Relaxed crystal structures

BaGa12O19 (P63/mmc), relaxed in r2SCAN:
{"group": "P6_3/mmc", "cell": {"a": 5.812, "c": 22.926}, "sites": [["Ba", "2c", "1/3", "2/3", 0.25], ["Ga", "2a", 0, 0, 0], ["Ga", "2b", 0, 0, 0.25], ["Ga", "4f", "1/3", "2/3", 0.5274], ["Ga", "4f", "1/3", "2/3", 0.6893], ["Ga", "12k", 0.1679, 0.8321, 0.1086], ["O", "4e", 0, 0, 0.1494], ["O", "4f", "1/3", "2/3", 0.0548], ["O", "6h", 0.1825, 0.8175, 0.75], ["O", "12k", 0.1552, 0.8448, 0.5521], ["O", "12k", 0.4974, 0.5026, 0.1483]]}
